Relaxed structures: amorphous SiO2/HfO2 with an oxide layer of 75% Ca and 25% Tm

Each slab has the added oxide between SiO2 below and HfO2 above. Learned potentials melted, quenched and relaxed it. DFT then relaxed only its middle, for up to 12 steps.

A slab (Ca6Hf24O105Si24Tm2), relaxed in r2SCAN:
161
Lattice="10.5 0 0 0 10.5 0 0 0 29" pbc="T T F"
O 4.816 9.271 5.45
O 5.303 1.534 5.576
O 2.946 6.941 5.673
O 7.318 10.379 5.661
O 1.127 8.597 5.764
O 5.71 4.229 5.877
Si 5.718 0.02 6.024
O 1.994 0.681 6.093
O 0.053 6.23 6.24
O 5.503 6.865 6.158
Si 4.252 7.87 6.166
O 3.381 3.003 6.424
O 7.854 5.862 6.376
Si 1.434 7.113 6.359
O 9.991 10.393 6.367
O 0.699 2.908 6.534
Si 5.011 2.874 6.458
Si 1.025 9.971 6.593
Si 8.499 0.38 6.673
O 8.59 2.023 6.651
Si 6.28 5.552 6.665
Si 2.096 2.129 6.85
Si 9.253 5.872 7.208
Si 9.8 2.844 7.381
O 5.594 0.103 7.647
O 3.852 8.416 7.633
O 9.397 4.352 7.747
O 5.571 2.79 8.003
O 1.685 7.072 7.979
O 1.512 9.627 8.123
O 8.112 10.235 8.116
O 6.005 5.307 8.266
O 2.183 1.842 8.454
O 9.069 6.907 8.472
Si 2.499 8.381 8.514
O 10.091 1.973 8.717
Si 6.66 10.375 8.829
Si 5.738 3.947 9.142
O 6.992 8.753 9.462
Si 0.97 1.794 9.56
Si 8.481 7.915 9.656
O 7.186 3.626 9.801
O 9.705 8.968 9.989
O 6.209 0.689 10.125
O 2.698 8.148 10.074
O 4.629 4.272 10.272
O 0.911 0.446 10.434
O 1.105 3.016 10.659
O 8.21 7.059 10.966
Si 10.249 9.993 11.104
O 4.705 9.3 11.182
Si 7.742 4.006 11.254
O 9.322 4.399 11.262
Si 3.631 8.114 11.374
O 4.567 6.711 11.469
Si 5.589 0.192 11.597
O 9.024 0.414 11.616
Si 4.912 5.069 11.694
Si 0.114 3.606 11.857
O 6.58 5.012 11.894
Tm 6.575 7.82 12.005
O 4.831 1.44 12.22
O 7.672 2.658 12.156
O 0.421 9.272 12.401
O 6.659 9.927 12.519
Ca 2.84 2.488 12.717
O 2.796 8.286 12.71
Si 8.74 1.523 12.783
O 10.151 2.367 12.782
O 1.15 4.396 12.798
O 4.206 4.378 12.919
O 2.412 0.407 13.316
Si 1.776 9.453 13.329
Ca 6.05 2.768 13.821
O 6.582 7.299 13.931
O 8.117 1.136 14.163
Si 0.972 4.748 14.46
O 9.948 5.341 14.623
O 1.908 6.043 14.732
Ca 7.094 9.62 14.811
O 1.519 9.021 14.857
Tm 0.187 7.384 15.196
O 1.541 3.466 15.269
Ca 4.087 5.926 15.321
Ca 7.648 5.918 15.256
Ca 3.474 0.243 15.418
O 5.178 1.657 15.412
O 5.729 4.352 15.484
O 5.064 9.107 15.621
O 8.732 8.076 15.791
Hf 5.177 2.95 16.858
O 3.266 1.928 17.096
O 0.577 7.133 17.215
O 10.463 2.002 17.297
O 3.515 4.505 17.259
O 7.737 4.918 17.265
O 7.12 9.996 17.338
O 7.147 2.323 17.358
Hf 1.703 3.24 17.422
O 0.067 4.547 17.459
Hf 5.247 8.824 17.502
O 3.369 9.864 17.517
O 3.787 7.291 17.604
O 0.065 9.624 17.61
Hf 8.685 8.653 17.728
Hf 8.901 3.29 17.797
O 6.699 7.45 17.842
Hf 1.869 8.527 17.992
O 5.193 1.943 18.848
Hf 0.02 0.718 18.928
Hf 3.478 0.858 18.932
Hf 7.008 0.871 18.898
Hf 3.511 5.729 18.893
Hf 0.173 5.927 18.91
Hf 7.256 5.859 18.912
O 8.985 7.11 18.98
O 1.738 1.915 19.1
O 8.803 1.898 19.262
O 1.856 4.556 19.313
O 5.384 5.034 19.318
O 5.316 9.908 19.342
O 1.874 7.103 19.366
O 8.735 9.916 19.405
O 8.9 4.582 19.464
O 1.792 9.897 19.477
O 0.085 0.569 21.067
O 3.584 0.574 21.061
O 7.08 0.57 21.062
O 0.081 5.819 21.071
O 3.586 5.823 21.069
O 7.082 5.82 21.071
O 0.085 3.293 21.262
O 3.579 3.297 21.263
O 7.08 3.296 21.262
O 0.081 8.544 21.258
O 3.58 8.548 21.266
O 7.083 8.543 21.261
Hf 1.83 9.66 21.548
Hf 5.333 9.658 21.549
Hf 8.831 9.659 21.548
Hf 1.832 4.408 21.555
Hf 5.331 4.41 21.556
Hf 8.834 4.409 21.553
Hf 0.082 1.823 22.649
Hf 3.581 1.821 22.648
Hf 7.08 1.822 22.646
Hf 0.082 7.076 22.65
Hf 3.581 7.073 22.653
Hf 7.083 7.071 22.653
O 1.839 0.527 23.021
O 5.333 0.527 23.02
O 8.825 0.531 23.018
O 1.838 5.78 23.025
O 5.332 5.777 23.03
O 8.834 5.779 23.026
O 1.83 2.967 23.081
O 5.327 2.968 23.077
O 8.833 2.97 23.073
O 1.827 8.221 23.075
O 5.333 8.217 23.074
O 8.833 8.221 23.074

A slab (Ca6Hf24O105Si24Tm2), relaxed in r2SCAN:
161
Lattice="10.5 0 0 0 10.5 0 0 0 29" pbc="T T F"
O 3.835 1.949 5.377
O 5.42 7.312 5.375
O 7.179 9.641 5.537
O 4.566 9.791 5.459
O 4.214 4.76 5.623
O 2.009 0.063 5.81
O 2.869 7.014 5.914
O 0.617 8.298 5.867
Si 5.799 8.831 5.941
O 9.753 10.49 5.868
Si 3.579 0.453 6.019
O 0.619 5.64 6.003
Si 4.319 6.324 6.119
O 7.817 1.751 6.226
Si 3.627 3.347 6.222
Si 8.202 0.136 6.349
O 2.006 3.444 6.4
Si 0.658 9.84 6.364
O 9.778 3.491 6.51
Si 1.352 7.005 6.463
Si 0.667 4.243 6.833
Si 8.435 2.931 7.21
O 5.976 8.555 7.534
O 3.978 0.544 7.598
O 4.425 3.103 7.618
O 7.401 4.099 7.733
O 4.625 6.351 7.721
O 8.092 10.269 7.943
O 0.725 9.852 7.973
O 1.272 7.04 8.096
O 0.771 4.534 8.431
Si 4.677 1.736 8.456
Si 5.634 7.336 8.547
O 8.822 2.155 8.577
O 6.238 1.427 8.78
O 9.422 6.535 8.793
Si 7.788 0.97 8.992
Si 0.385 6.016 9.008
O 6.863 6.361 8.997
Si 7.147 4.785 9.196
Si 1.117 10.034 9.499
Ca 8.773 8.238 9.831
O 1.248 1.153 9.873
O 3.93 1.748 9.895
O 5.857 4.173 10.015
O 4.993 7.868 9.961
O 2.7 9.781 9.973
O 8.378 4.632 10.231
O 8.368 0.349 10.356
Si 2.752 0.851 10.534
O 0.195 9.182 10.476
O 0.858 5.929 10.555
Si 4.399 7.48 11.486
Si 5.472 4.439 11.608
O 2.751 7.376 11.603
O 8.805 2.621 11.701
O 4.965 5.968 11.748
Si 8.417 4.186 11.778
Si 8.571 1.033 11.851
Si 1.606 6.243 11.926
O 8.573 7.586 12.011
O 2.64 0.837 12.125
O 4.597 3.321 12.317
O 6.92 4.287 12.412
Ca 1.25 9.441 12.433
O 7.227 0.521 12.524
O 4.838 8.54 12.6
O 9.866 0.528 12.731
O 9.356 5.118 12.701
O 2.064 5.002 12.8
O 0.553 7.106 12.94
Ca 6.994 8.864 12.957
Ca 2.603 2.849 13.096
Si 9.395 6.733 13.099
Ca 6.19 2.098 13.591
Si 9.597 0.96 14.378
O 8.494 2.112 14.493
O 8.976 7.045 14.621
O 0.584 1.569 14.8
Ca 1.741 5.682 14.979
O 9.304 10.045 15.033
O 4.64 0.827 15.054
O 6.527 8.899 15.052
O 3.485 7.34 15.271
Hf 4.528 9.155 15.278
O 6.178 3.3 15.429
O 2.479 3.282 15.456
O 10.413 4.103 15.481
Si 0.896 2.864 15.757
Tm 8.204 3.711 16.036
Tm 8.326 8.578 16.085
Hf 4.643 2.464 16.289
O 2.765 9.477 16.371
O 4.418 4.404 17.242
O 5.045 8.608 17.151
O 2.039 5.647 17.255
Hf 3.169 7.323 17.344
O 8.633 2.208 17.438
O 0.864 2.543 17.351
O 7.416 5.104 17.743
O 10.404 9.535 17.682
O 3.209 1.863 17.785
O 5.777 1.902 17.884
Hf 2.503 3.851 18.113
Hf 1.941 9.991 18.082
O 7.613 8.946 18.193
O 1.986 8.167 18.678
O 4.423 6.872 18.849
Hf 5.348 5.077 18.914
Hf 7.536 1.971 19.023
Hf 5.668 8.743 19.006
O 9.53 7.065 19.14
O 3.896 10.111 19.092
Hf 10.442 2.104 19.164
Hf 9.363 9.098 19.239
Hf 4.451 1.5 19.38
Hf 8.432 5.499 19.425
O 8.974 0.623 19.565
O 9.069 3.532 19.58
O 3.942 3.67 19.558
O 6.297 0.29 19.723
O 1.212 0.513 19.684
O 1.289 3.559 19.691
O 6.742 6.89 19.732
O 6.598 3.69 19.782
O 5.197 1.93 21.334
O 10.452 1.914 21.335
O 5.201 5.42 21.334
O 10.456 5.417 21.336
O 5.199 8.918 21.326
O 10.449 8.923 21.329
O 2.476 1.924 21.533
O 7.726 1.924 21.528
O 2.479 5.421 21.529
O 7.731 5.418 21.523
O 2.476 8.923 21.521
O 7.723 8.919 21.533
Hf 1.361 0.172 21.815
Hf 6.613 0.172 21.815
Hf 1.363 3.672 21.821
Hf 6.61 3.672 21.818
Hf 1.363 7.173 21.813
Hf 6.612 7.167 21.815
Hf 3.947 1.924 22.919
Hf 9.197 1.919 22.917
Hf 3.948 5.423 22.919
Hf 9.196 5.418 22.916
Hf 3.947 8.922 22.91
Hf 9.199 8.919 22.914
O 2.8 0.171 23.341
O 5.239 0.174 23.282
O 8.05 0.173 23.342
O 10.49 0.167 23.289
O 5.241 3.675 23.293
O 8.049 3.672 23.345
O 10.49 3.668 23.291
O 2.8 7.176 23.34
O 5.241 7.173 23.286
O 8.05 7.165 23.342
O 10.49 7.174 23.283
O 2.799 3.675 23.35

A slab (Ca6Hf24O105Si24Tm2), relaxed in r2SCAN:
161
Lattice="10.5 0 0 0 10.5 0 0 0 29" pbc="T T F"
O 3.696 0.195 5.338
O 1.957 2.213 5.375
O 0.95 10.071 5.424
O 6.264 9.827 5.538
O 7.103 7.134 5.711
O 8.821 9.131 5.721
Si 2.177 0.62 5.798
O 6.562 4.452 5.806
O 9.173 5.46 5.801
O 1.336 4.87 5.892
O 0.394 7.495 6.053
Si 5.102 0.3 6.194
Si 2.313 3.588 6.242
O 3.919 3.954 6.15
Si 7.601 5.665 6.248
Si 7.304 8.705 6.166
Si 10.387 9.056 6.208
O 5.554 1.892 6.314
Si 0.138 5.901 6.402
Si 5.445 3.518 6.608
O 2.238 0.575 7.406
O 4.855 10.169 7.678
O 2.057 3.175 7.789
O 6.982 8.707 7.779
O 10.259 9.547 7.751
O 7.612 5.646 7.87
O 0.058 5.784 8.017
O 5.776 3.847 8.198
Si 1.889 1.726 8.474
Si 5.565 8.991 8.544
O 4.657 7.613 8.583
O 0.335 1.472 8.87
Si 6.919 4.729 9.002
O 2.46 6.263 9.129
Si 10.296 10.442 9.08
O 7.931 3.393 9.324
Si 0.936 5.739 9.38
O 8.807 0.578 9.538
O 2.688 1.115 9.801
Si 3.549 7.316 9.753
O 5.763 9.692 9.96
O 0.77 4.289 10.142
O 2.986 8.8 10.122
Si 8.307 2.043 10.161
O 0.669 9.825 10.262
O 6.471 5.422 10.381
O 0.317 6.851 10.373
Si 2.251 10.17 10.579
O 7.034 1.457 11.032
O 4.265 6.667 11.044
O 4.308 3.966 11.185
O 9.265 2.735 11.348
Si 6.286 10.456 11.28
Si 5.102 5.291 11.42
Si 0.116 3.729 11.556
O 7.403 9.409 11.797
Si 0.107 6.762 11.962
O 2.413 0.04 12.109
Ca 3.581 2.207 12.203
O 10.034 5.192 12.223
O 5.147 0.334 12.313
O 9.421 7.828 12.266
O 1.072 2.804 12.428
O 1.422 7.085 12.811
O 5.741 5.452 12.914
Ca 7.823 6.255 12.936
Si 8.504 9.076 12.954
O 9.289 10.459 13.176
Ca 7.808 1.922 13.317
Tm 0.832 0.674 13.599
Ca 3.807 9.898 13.936
O 7.73 8.261 14.09
O 5.811 2.734 14.241
O 2.788 1.581 14.397
Si 1.353 7.632 14.394
O 1.52 9.237 14.37
O 7.859 5.116 14.797
Hf 5.938 4.661 14.962
O 0.049 6.978 15.03
O 2.767 7.15 15.095
O 0.024 1.149 15.431
O 5.397 10.288 15.415
O 7.971 1.577 15.504
O 3.677 4.598 15.519
O 5.225 6.532 15.802
Hf 2.678 2.802 15.928
Hf 5.947 1.558 15.98
Si 3.655 6.169 16.044
Ca 6.586 8.503 16.031
Si 9.224 0.915 16.326
O 1.003 3.996 16.302
Tm 9.327 5.813 16.329
O 6.238 3.71 16.658
O 8.695 9.894 16.683
O 4.275 2.126 17.107
O 7.787 7.018 17.342
O 1.896 1.902 17.517
O 3.152 6.414 17.571
O 9.591 1.715 17.749
O 6.651 1.342 17.912
O 10.363 7.169 17.873
Hf 0.477 3.282 18.039
Ca 1.917 8.475 18.092
O 9.504 4.664 18.193
Hf 8.924 8.632 18.247
Hf 5.796 3.251 18.553
O 6.636 8.895 18.606
O 0.171 9.707 18.575
O 3.321 10.071 18.654
O 3.998 3.979 19.044
O 6.742 4.854 19.039
Hf 3.152 1.35 19.06
Hf 6.674 6.762 19.206
O 1.345 4.593 19.343
Hf 3.162 5.683 19.525
Hf 10.328 5.985 19.504
Hf 6.741 0.257 19.565
Hf 9.972 0.733 19.594
O 5.061 1.701 19.923
O 1.228 1.847 19.918
O 4.784 6.934 19.924
O 8.544 7.122 19.945
O 8.527 9.828 19.854
O 8.241 1.806 20.043
O 1.53 7.086 19.967
O 3.13 0.64 21.636
O 6.635 0.641 21.637
O 10.134 0.64 21.638
O 3.138 5.891 21.637
O 6.64 5.89 21.633
O 10.135 5.889 21.635
O 3.139 3.168 21.837
O 6.641 3.169 21.834
O 10.138 3.168 21.835
O 3.138 8.419 21.831
O 6.636 8.418 21.828
O 10.138 8.418 21.831
Hf 1.387 2.056 22.122
Hf 4.89 2.058 22.121
Hf 8.388 2.056 22.123
Hf 1.388 7.307 22.118
Hf 4.887 7.307 22.116
Hf 8.387 7.306 22.116
Hf 3.139 4.642 23.223
Hf 6.641 4.646 23.221
Hf 10.138 4.642 23.223
Hf 3.136 9.894 23.221
Hf 6.636 9.891 23.22
Hf 10.136 9.893 23.221
O 1.385 0.688 23.595
O 4.884 0.689 23.593
O 8.386 0.689 23.598
O 4.891 3.498 23.647
O 8.389 3.499 23.648
O 1.389 5.938 23.591
O 4.89 5.939 23.59
O 8.388 5.941 23.594
O 1.387 8.747 23.643
O 4.888 8.747 23.644
O 8.385 8.748 23.64
O 1.387 3.496 23.651

A slab (Ca6Hf24O105Si24Tm2), relaxed in r2SCAN:
161
Lattice="10.5 0 0 0 10.5 0 0 0 29" pbc="T T F"
O 8.274 3.358 5.284
O 6.327 1.685 5.365
O 5.627 4.313 5.6
O 10.084 5.055 5.693
O 4.597 10.316 5.726
O 1.891 0.118 5.824
Si 6.782 3.162 5.856
O 0.167 2.249 5.999
Si 9.652 3.538 6.14
O 1.067 7.062 6.146
O 9.786 10.264 6.125
O 9.02 7.674 6.166
O 7.184 9.766 6.228
Si 5.993 0.391 6.293
O 3.303 5.57 6.441
O 3.271 8.268 6.365
Si 3.222 9.884 6.446
Si 0.534 0.724 6.528
Si 10.114 6.482 6.504
Si 8.67 9.215 6.656
Si 4.653 4.762 6.865
Si 2.508 6.942 6.858
O 6.888 3.154 7.484
O 4.352 3.371 7.702
O 9.363 3.619 7.723
O 5.704 0.952 7.817
O 5.41 5.811 7.831
O 3.261 10.345 7.998
O 9.987 6.098 8.096
O 0.81 0.624 8.157
Si 5.638 2.513 8.29
O 8.748 9.251 8.278
O 2.224 7.022 8.45
Si 9.175 4.836 8.762
O 6.569 7.898 8.775
Si 2.168 0.381 9.047
O 7.698 5.417 9.026
Si 6.348 6.304 9.031
Si 7.716 8.877 9.43
O 1.83 9.466 9.835
O 5.676 2.596 9.891
Si 2.015 7.823 9.906
O 2.735 1.449 10.093
O 7.244 10.308 10.051
O 9.828 4.787 10.267
O 0.533 7.257 10.319
O 5.577 5.963 10.427
O 8.348 8.012 10.636
O 3.117 7.442 10.988
Si 10.414 6.053 11.152
Si 5.632 2.549 11.504
Si 7.621 0.136 11.605
Si 2.971 1.098 11.7
O 9.224 0.374 11.83
O 4.014 2.511 12.022
O 6.29 3.951 12.03
Si 5.872 5.527 11.962
O 6.649 1.394 12.053
O 0.984 5.501 12.209
O 3.887 10.412 12.155
O 1.424 1.046 12.255
O 9.402 6.681 12.305
Si 8.096 7.781 12.265
Ca 4.607 8.38 12.291
O 7.131 9.275 12.375
O 6.878 6.68 12.469
Si 0.113 0.162 12.808
Tm 2.719 4.651 12.798
O 4.628 5.675 12.98
O 0.451 9.111 13.065
Tm 0.414 7.187 14.019
O 8.441 8.092 13.96
O 1.63 3.486 14.128
O 10.13 0.844 14.184
Ca 9.756 2.921 14.605
O 2.343 6.05 14.595
O 5.586 8.111 14.593
Si 7.133 7.79 14.917
O 10.018 5.454 15.295
O 7.275 6.2 15.299
Ca 4.774 5.976 15.355
Ca 9.36 9.944 15.701
Hf 1.748 4.486 15.769
O 8.051 3.902 15.977
O 0.315 8.129 16.014
Ca 5.906 10.484 16.027
O 3.723 4.021 16.061
Si 8.558 5.434 16.061
O 7.787 1.191 16.203
O 7.478 8.694 16.216
O 0.523 2.933 16.444
O 5.376 1.716 17.513
Hf 7.394 2.624 17.494
O 8.611 6.199 17.512
Hf 4.06 3.216 17.888
O 5.527 6.842 17.899
O 2.417 6.917 17.877
Hf 0.642 8.102 17.93
O 5.585 9.329 17.944
O 5.873 4.167 17.956
O 2.076 4.332 17.962
O 2.24 9.429 17.956
O 9.232 9.105 18.06
Hf 7.282 8.085 18.232
O 9.182 3.619 18.328
Hf 0.591 2.916 18.388
Hf 3.963 8.141 18.518
O 2.699 1.846 18.724
O 7.827 1.338 19.027
O 0.226 1.096 19.057
O 0.277 6.546 19.24
Hf 2.058 0.132 19.547
Ca 5.743 0.453 19.495
Hf 9.038 5.281 19.486
Hf 5.742 5.466 19.54
Hf 2.164 5.616 19.539
Hf 9.109 10.444 19.578
O 7.455 6.668 19.681
O 3.954 4.173 19.822
O 3.93 6.743 19.941
O 0.484 9.298 20.015
O 7.42 9.308 19.96
O 3.813 9.557 20.009
O 0.51 4.167 20.057
O 7.35 4.192 20.099
O 2.159 0.074 21.67
O 5.66 0.078 21.672
O 9.151 0.078 21.671
O 2.159 5.325 21.675
O 5.661 5.329 21.676
O 9.152 5.33 21.677
O 2.163 2.799 21.866
O 5.664 2.801 21.871
O 9.162 2.802 21.869
O 2.162 8.048 21.868
O 5.662 8.05 21.872
O 9.161 8.051 21.869
Hf 0.413 3.914 22.157
Hf 3.913 3.914 22.157
Hf 7.412 3.919 22.16
Hf 0.412 9.162 22.153
Hf 3.914 9.163 22.154
Hf 7.412 9.168 22.157
Hf 2.163 1.327 23.253
Hf 5.663 1.328 23.257
Hf 9.161 1.329 23.256
Hf 2.162 6.577 23.258
Hf 5.663 6.578 23.261
Hf 9.161 6.58 23.261
O 0.41 0.033 23.623
O 3.911 0.032 23.625
O 7.41 0.034 23.633
O 0.411 5.284 23.628
O 3.912 5.283 23.631
O 7.41 5.285 23.639
O 0.414 2.474 23.682
O 3.912 2.473 23.683
O 7.413 2.476 23.684
O 0.413 7.725 23.683
O 3.912 7.725 23.685
O 7.413 7.727 23.686

A slab (Ca6Hf24O105Si24Tm2), relaxed in r2SCAN:
161
Lattice="10.5 0 0 0 10.5 0 0 0 29" pbc="T T F"
O 10.432 10.447 5.141
O 2.629 0.649 5.242
O 0.204 5.222 5.239
O 7.85 9.579 5.265
O 0.784 2.546 5.42
O 2.8 4.302 5.359
O 8.093 5.905 5.43
O 5.471 4.987 5.471
O 6.049 7.687 5.624
O 9.876 7.841 5.593
O 5.212 10.276 5.638
Si 1.084 0.961 5.723
Si 1.238 4.073 5.821
Si 9.383 9.387 5.834
Si 6.55 6.152 5.937
Si 9.622 6.257 5.94
O 4.524 2.376 5.955
Si 6.425 9.243 6.022
Si 4.026 0.804 6.111
Si 4.257 4.004 6.054
O 1.032 0.646 7.311
O 1.184 4.244 7.432
O 9.28 9.691 7.44
O 6.723 6.075 7.532
O 3.598 0.367 7.644
O 4.113 4.438 7.612
O 9.85 6.064 7.559
O 6.734 9.429 7.624
Si 2.177 0.593 8.433
Si 8.024 10.09 8.388
O 7.815 1.216 8.478
Si 0.467 5.274 8.452
O 5.628 2.714 8.758
O 2.078 2.125 8.976
Si 6.268 6.581 9.018
Si 4.73 4.027 9.051
O 1.536 6.344 9.105
O 5.317 7.927 9.245
Si 6.542 1.538 9.462
O 5.7 0.136 9.614
O 10.276 4.54 9.744
O 5.457 5.329 9.655
O 2.066 10.071 9.654
O 8.227 9.45 9.827
O 7.577 6.778 9.976
O 10.444 8.13 10.085
O 3.726 3.63 10.284
Si 5.382 9.214 10.296
Si 2.497 2.555 10.439
Si 1.194 7.194 10.48
Si 9.549 9.281 10.797
O 7.125 1.766 10.92
O 10.2 0.146 11.14
O 2.299 8.115 11.197
O 2.933 1.303 11.338
Si 0.216 4.553 11.345
O 4.147 9.546 11.28
Si 2.539 9.949 11.251
O 1.434 3.37 11.357
Si 7.542 7.481 11.431
O 6.28 8.516 11.495
O 0.859 6.032 11.59
O 8.799 8.359 11.989
O 6.9 3.814 12.209
Si 7.084 2.199 12.492
O 9.802 4.055 12.528
Ca 0.057 1.753 12.576
O 7.297 6.436 12.621
Ca 4.23 7.503 12.652
O 1.832 10.101 12.727
Ca 4.08 3.131 12.781
O 4.925 5.309 13.113
O 8.379 1.579 13.243
Si 6.534 5.077 13.153
O 5.742 1.739 13.263
O 2.985 8.278 14.447
Ca 7.977 8.364 14.388
O 5.567 8.212 14.496
O 10.002 9.847 14.498
O 7.013 4.744 14.627
Hf 1.456 9.599 14.636
O 3.408 3.154 14.839
O 0.112 2.402 15.01
Hf 9.008 1.104 15.279
Tm 9.147 4.337 15.269
Ca 5.761 1.128 15.423
O 8.641 6.543 15.508
Si 4.289 8.056 15.452
O 2.259 0.597 15.554
Ca 5.001 4.648 15.682
O 7.795 2.516 15.776
O 7.518 10.191 15.86
O 3.996 6.574 15.996
Hf 1.895 2.966 16.061
O 0.975 4.734 16.058
O 4.226 9.055 16.764
O 1.482 8.783 16.923
Tm 2.233 6.112 17.148
O 9.543 0.631 17.199
O 4.402 1.316 17.219
Hf 7.886 6.484 17.32
O 3.348 4.326 17.405
O 8.871 4.657 17.411
Hf 2.763 0.002 17.482
O 6.669 8.13 17.602
O 6.209 5.249 17.664
O 9.255 8.038 17.677
O 1.572 1.798 17.807
Hf 8.093 9.716 17.783
Hf 0.425 8.425 18.71
Hf 5.052 8.379 18.737
Hf 10.446 1.183 18.911
O 6.334 3.013 18.874
Hf 4.695 4.692 18.925
O 4.089 6.652 18.855
Hf 5.056 1.468 19.107
Hf 8.01 4.093 19.081
O 1.383 6.737 19.051
O 4.066 10.089 19.121
O 1.549 10.091 19.199
O 6.722 10.309 19.153
O 9.248 2.619 19.445
O 9.447 9.946 19.401
O 7.997 6.188 19.463
O 3.799 2.924 19.577
O 5.86 8.238 20.658
O 5.82 5.001 20.773
O 0.712 1.298 20.92
O 0.754 4.716 20.942
O 0.638 8.265 20.922
O 3.148 8.278 20.948
O 5.96 1.313 21.006
O 3.226 4.816 21.008
O 3.165 1.16 21.094
Hf 2.325 3.024 21.235
Hf 7.152 9.973 21.241
O 8.42 4.517 21.297
Hf 2.119 6.479 21.254
Hf 2.037 9.975 21.318
Hf 7.361 6.343 21.425
O 8.396 8.369 21.468
O 8.471 0.884 21.893
Hf 7.273 2.822 22.384
Hf 4.635 8.251 22.363
Hf 9.999 4.702 22.482
Hf 4.755 4.952 22.517
Hf 10.057 8.044 22.519
Hf 4.687 1.065 22.615
Hf 10.232 1.365 22.614
O 3.912 3.029 22.686
O 0.996 3.028 22.761
O 0.805 6.454 22.823
O 5.984 6.781 22.799
O 5.93 9.788 22.811
O 8.865 6.394 22.942
O 3.492 6.569 22.852
O 3.381 9.911 22.924
O 0.404 9.939 22.967
O 9.083 2.974 23.323
O 6.444 4.308 23.303
O 6.213 1.755 23.623

A slab (Ca6Hf24O105Si24Tm2), relaxed in r2SCAN:
161
Lattice="10.5 0 0 0 10.5 0 0 0 29" pbc="T T F"
O 8.019 7.15 5.354
O 6.321 9.27 5.46
O 5.318 6.712 5.606
O 4.869 4.063 5.747
O 8.17 0.663 5.81
Si 6.573 7.713 5.933
O 5.598 1.404 5.982
O 0.346 6.641 6.002
Si 6.651 0.181 6.247
O 3.066 2.214 6.16
Si 4.449 5.534 6.347
O 2.818 5.676 6.253
O 0.367 1.914 6.398
Si 9.285 6.987 6.393
Si 4.62 2.615 6.479
O 8.524 3.012 6.579
Si 9.27 1.555 6.675
O 1.88 10.378 6.725
Si 1.857 1.486 6.957
Si 1.638 6.504 7.003
O 9.398 8.479 7.045
O 8.886 5.684 7.275
O 2.342 7.92 7.323
O 6.735 7.722 7.552
Si 8.494 4.187 7.692
O 6.513 10.289 7.845
O 4.791 5.529 7.942
O 9.37 0.597 7.998
Si 1.972 9.331 7.958
O 4.869 2.918 8.081
Si 9.541 9.507 8.301
O 7.057 4.287 8.392
O 2.27 1.735 8.545
O 1.124 5.967 8.47
O 9.59 3.572 8.72
Si 5.484 4.293 8.737
Si 6.81 8.898 8.662
O 0.569 9.319 8.795
O 3.149 9.835 8.95
O 8.326 9.041 9.309
Si 2.746 0.736 9.717
O 5.674 8.68 9.761
Si 1.514 5.805 10.047
Si 9.697 3.982 10.305
O 5.324 4.446 10.345
O 3.072 5.576 10.388
O 0.708 4.516 10.595
O 8.614 5.092 10.607
O 1.446 0.639 10.699
O 3.985 1.082 10.711
O 1.107 7.204 10.741
O 9.456 2.692 11.284
Si 4.352 5.322 11.347
Si 5.586 8.373 11.338
O 5.169 6.802 11.558
Tm 7.823 6.412 11.934
O 7.045 8.495 11.954
O 4.507 9.339 12.081
Si 1.266 0.244 12.242
Si 4.154 0.433 12.2
Si 0.718 7.564 12.28
O 9.626 7.358 12.427
O 0.742 9.24 12.393
Si 9.309 2.208 12.809
O 4.151 4.833 12.84
O 7.909 1.325 12.94
Ca 8.816 9.476 12.879
O 2.703 0.507 12.964
O 0.077 1.081 13
O 5.216 1.274 13.041
O 1.683 6.922 13.352
O 7.507 5.776 13.813
Si 6.578 1.456 13.986
O 9.5 3.129 14.068
Ca 3.869 6.851 14.135
O 1.718 3.646 14.495
Ca 3.904 3.189 14.725
O 8.236 8.337 14.69
O 6.366 2.812 14.768
O 6.687 0.153 14.923
Si 7.834 6.773 15.069
Ca 0.896 5.592 15.238
Hf 0.738 2.169 15.277
O 9.197 6.141 15.702
O 9.599 0.482 15.809
Ca 8.122 4.004 15.828
O 2.761 6.654 15.913
O 6.435 6.728 15.892
O 2.574 1.677 15.968
Hf 8.049 9.816 16.1
O 10.337 3.115 16.678
O 7.815 8.329 17.497
O 4.603 8.053 17.715
O 4.596 0.292 17.838
O 4.587 2.828 17.786
O 7.796 2.807 17.791
O 4.575 5.496 17.834
O 1.081 5.73 17.795
O 7.813 0.346 17.853
O 0.944 0.811 17.907
O 7.779 5.439 17.866
Hf 2.964 6.746 17.872
Ca 9.576 6.786 17.918
Hf 2.912 1.526 17.983
Hf 6.23 6.866 18.023
Hf 9.586 1.649 18.054
Hf 6.157 1.671 18.367
O 2.552 8.393 19.016
O 2.474 3.18 19.096
O 9.853 3.169 19.331
O 9.71 8.479 19.302
Hf 4.445 9.396 19.307
Hf 4.453 4.242 19.385
Hf 7.958 4.256 19.422
Hf 0.932 4.513 19.41
Hf 7.986 9.431 19.428
Tm 0.928 9.71 19.407
O 6.27 8.312 19.569
O 2.868 0.401 19.798
O 9.52 0.516 19.813
O 6.186 3.089 19.771
O 2.784 5.631 19.829
O 6.169 5.618 19.843
O 6.188 0.36 19.889
O 9.66 5.595 19.887
O 0.951 4.487 21.52
O 4.446 4.488 21.523
O 7.956 4.49 21.522
O 0.946 9.738 21.515
O 4.456 9.739 21.516
O 7.951 9.74 21.515
O 0.955 1.766 21.703
O 4.449 1.767 21.708
O 7.952 1.766 21.709
O 0.952 7.012 21.713
O 4.451 7.014 21.71
O 7.949 7.015 21.711
Hf 2.701 0.648 21.994
Hf 6.201 0.649 21.997
Hf 9.703 0.647 21.995
Hf 2.701 5.895 22.005
Hf 6.2 5.899 22.002
Hf 9.7 5.896 22.005
Hf 0.954 3.231 23.101
Hf 4.45 3.231 23.103
Hf 7.954 3.231 23.102
Hf 0.951 8.482 23.1
Hf 4.452 8.483 23.099
Hf 7.951 8.486 23.1
O 2.701 2.079 23.528
O 6.201 2.085 23.524
O 9.705 2.082 23.522
O 2.697 4.522 23.479
O 6.201 4.525 23.473
O 9.706 4.524 23.479
O 2.703 7.332 23.531
O 6.199 7.335 23.528
O 9.699 7.334 23.528
O 2.699 9.772 23.462
O 6.203 9.778 23.471
O 9.7 9.776 23.47
